Relaxed structures from a DFT study of Ag substituting for Cu at the (101)[010] symmetric tilt grain boundary in θ-CuAl2

They can include metastable forms and reference structures, such as a clean host or a free molecule. Learned potentials proposed many of the starting structures, and made any amorphous part.

A bicrystal and its third vector (AgAl112Cu55), relaxed in r2SCAN:
168
Lattice="9.0021 -3.8423 -0.0001 6.0014 7.6847 0.0003 0.0001 0.0008 26.5468" pbc="T T T"
Cu 6.036 -1.506 0.003
Al 4.073 0.083 0.003
Al 10.074 0.083 0.004
Al 0.991 0.961 0.003
Al 6.995 0.961 0.003
Cu 3.035 2.336 0.003
Cu 9.037 2.337 0.003
Al 7.073 3.925 0.004
Al 13.074 3.925 0.004
Al 3.994 4.803 0.003
Al 9.994 4.805 0.003
Cu 6.036 6.179 0.003
Al 8.06 -1.408 1.564
Al 5.059 2.434 1.563
Al 11.061 2.435 1.564
Al 8.059 6.278 1.563
Cu 8.964 -3.803 1.955
Cu 5.964 0.039 1.954
Cu 11.965 0.039 1.954
Cu 8.964 3.881 1.954
Al 2.091 1.574 2.364
Al 8.093 1.574 2.364
Al 5.091 5.417 2.365
Al 11.094 5.417 2.364
Al 3.965 0.07 3.493
Al 9.967 0.07 3.495
Al 6.965 3.913 3.493
Al 12.967 3.913 3.494
Cu 8.997 -2.263 3.807
Cu 5.997 1.578 3.804
Cu 11.997 1.578 3.805
Cu 8.997 5.421 3.803
Al 6.96 -0.768 4.167
Al 3.958 3.073 4.166
Al 9.959 3.073 4.166
Al 6.958 6.915 4.168
Al 2.038 1.582 5.355
Al 8.037 1.582 5.359
Al 5.036 5.423 5.355
Al 11.039 5.424 5.355
Cu 3.003 -0.763 5.686
Cu 9.004 -0.76 5.69
Cu 6.002 3.079 5.687
Cu 12.003 3.081 5.686
Al 8.044 -3.101 6.032
Al 5.045 0.741 6.029
Al 11.046 0.744 6.032
Al 8.044 4.584 6.027
Al 6.968 -0.747 7.219
Al 3.968 3.092 7.215
Al 9.965 3.093 7.217
Al 6.969 6.932 7.215
Cu 3.009 0.751 7.56
Cu 9.011 0.756 7.566
Cu 6.01 4.592 7.558
Cu 12.009 4.596 7.559
Al 3.968 -1.593 7.892
Al 9.979 -1.587 7.887
Al 6.974 2.25 7.895
Al 12.974 2.251 7.888
Al 8.056 -3.076 9.075
Al 5.052 0.761 9.083
Al 11.053 0.763 9.089
Al 8.057 4.597 9.08
Cu 6.005 -1.578 9.437
Cu 3.023 2.258 9.437
Cu 6.012 6.089 9.433
Cu 9.013 2.254 9.452
Al 11.032 3.762 9.748
Al 2.045 -0.084 9.758
Al 8.042 -0.082 9.762
Al 5.052 3.757 9.755
Al 9.948 -1.575 10.848
Al 3.912 -1.587 10.907
Al 6.918 2.246 10.906
Al 12.913 2.263 10.897
Cu 6.033 -0.057 11.312
Cu 3.052 3.801 11.297
Cu 9.039 3.786 11.31
Cu 6.028 7.604 11.279
Al 6.83 -2.537 11.63
Al 3.945 1.386 11.673
Al 9.942 1.388 11.704
Al 6.966 5.232 11.671
Ag 8.923 -2.292 13.276
Al 5.041 -1.012 13.277
Al 11.125 -0.99 13.277
Al 1.99 -0.136 13.279
Al 7.88 0.034 13.274
Cu 5.927 1.506 13.276
Cu 11.968 1.484 13.276
Al 14.087 2.75 13.277
Al 8 2.885 13.277
Al 4.936 3.745 13.277
Al 10.918 3.72 13.279
Cu 8.974 5.311 13.276
Al 9.942 1.388 14.848
Al 6.831 -2.536 14.923
Al 3.946 1.387 14.88
Al 6.965 5.231 14.882
Cu 6.033 -0.056 15.24
Cu 9.039 3.786 15.243
Cu 3.052 3.801 15.256
Cu 6.028 7.604 15.274
Al 3.912 -1.587 15.646
Al 6.919 2.247 15.648
Al 9.949 -1.575 15.705
Al 12.914 2.263 15.655
Al 2.045 -0.083 16.794
Al 8.042 -0.082 16.79
Al 5.051 3.758 16.798
Al 11.032 3.763 16.804
Cu 6.005 -1.578 17.116
Cu 3.023 2.258 17.116
Cu 9.012 2.254 17.101
Cu 6.012 6.089 17.121
Al 8.056 -3.076 17.478
Al 5.053 0.762 17.469
Al 11.053 0.764 17.465
Al 8.057 4.598 17.473
Al 3.968 -1.592 18.66
Al 9.979 -1.587 18.666
Al 6.975 2.25 18.658
Al 12.974 2.251 18.665
Cu 3.009 0.751 18.993
Cu 9.01 0.756 18.987
Cu 6.01 4.592 18.995
Cu 12.009 4.596 18.994
Al 6.968 -0.747 19.334
Al 3.968 3.092 19.338
Al 9.965 3.093 19.335
Al 6.969 6.932 19.338
Al 8.044 -3.1 20.521
Al 5.045 0.741 20.524
Al 11.046 0.744 20.521
Al 8.044 4.584 20.526
Cu 3.002 -0.762 20.866
Cu 9.004 -0.759 20.863
Cu 6.002 3.08 20.866
Cu 12.003 3.081 20.866
Al 2.037 1.582 21.198
Al 8.037 1.582 21.194
Al 5.036 5.423 21.198
Al 11.038 5.425 21.198
Al 6.959 -0.768 22.385
Al 3.958 3.073 22.387
Al 9.958 3.074 22.386
Al 6.958 6.916 22.385
Cu 8.997 -2.262 22.746
Cu 5.997 1.579 22.749
Cu 11.997 1.579 22.748
Cu 8.997 5.422 22.75
Al 3.965 0.071 23.059
Al 9.967 0.071 23.058
Al 6.964 3.914 23.06
Al 12.967 3.914 23.058
Al 2.09 1.575 24.188
Al 8.093 1.575 24.188
Al 5.091 5.418 24.188
Al 11.094 5.418 24.188
Cu 8.964 -3.802 24.598
Cu 5.964 0.04 24.599
Cu 11.965 0.04 24.599
Cu 8.964 3.882 24.599
Al 8.06 -1.407 24.989
Al 5.059 2.436 24.99
Al 11.061 2.437 24.989
Al 8.06 6.279 24.99

A bicrystal and its third vector (AgAl28Cu13), relaxed in r2SCAN:
42
Lattice="3.0007 3.8423 0.0069 -3.0007 3.8423 0.001 0.026 0.0273 26.9213" pbc="T T T"
Al -0.944 2.436 1.554
Cu 2.954 3.885 1.952
Al -0.923 5.421 2.355
Al 0.949 3.918 3.485
Cu -0.021 1.584 3.803
Al -2.062 3.077 4.16
Al -0.982 5.443 5.353
Cu -0.023 3.098 5.684
Al 2.013 4.602 6.028
Al -2.069 3.11 7.211
Cu -0.028 4.608 7.566
Al 0.935 2.268 7.889
Al 2.028 4.62 9.068
Cu -0.036 6.122 9.434
Al -1.009 3.78 9.77
Al 0.892 2.29 10.95
Cu -0.047 7.621 11.315
Al 0.906 5.194 11.58
Ag 0.007 1.53 13.384
Al -0.577 6.506 13.447
Al -0.871 3.838 14.126
Al 1.046 5.31 15.351
Cu 0.035 7.667 15.573
Al 0.991 2.33 15.898
Al -0.933 3.813 17.113
Cu 0.028 6.162 17.48
Al 2.103 4.661 17.839
Al 0.999 2.3 19.011
Cu 0.034 4.638 19.33
Al -2.008 3.142 19.685
Al 2.08 4.632 20.869
Cu 0.034 3.128 21.21
Al -0.926 5.472 21.549
Al -2.007 3.115 22.741
Cu 0.035 1.624 23.098
Al 1.005 3.959 23.41
Al -0.867 5.466 24.544
Cu 0.008 0.09 24.957
Al -0.884 2.489 25.348
Al 1.098 3.949 26.913
Al -1.977 4.817 26.911
Cu 0.06 6.203 26.911
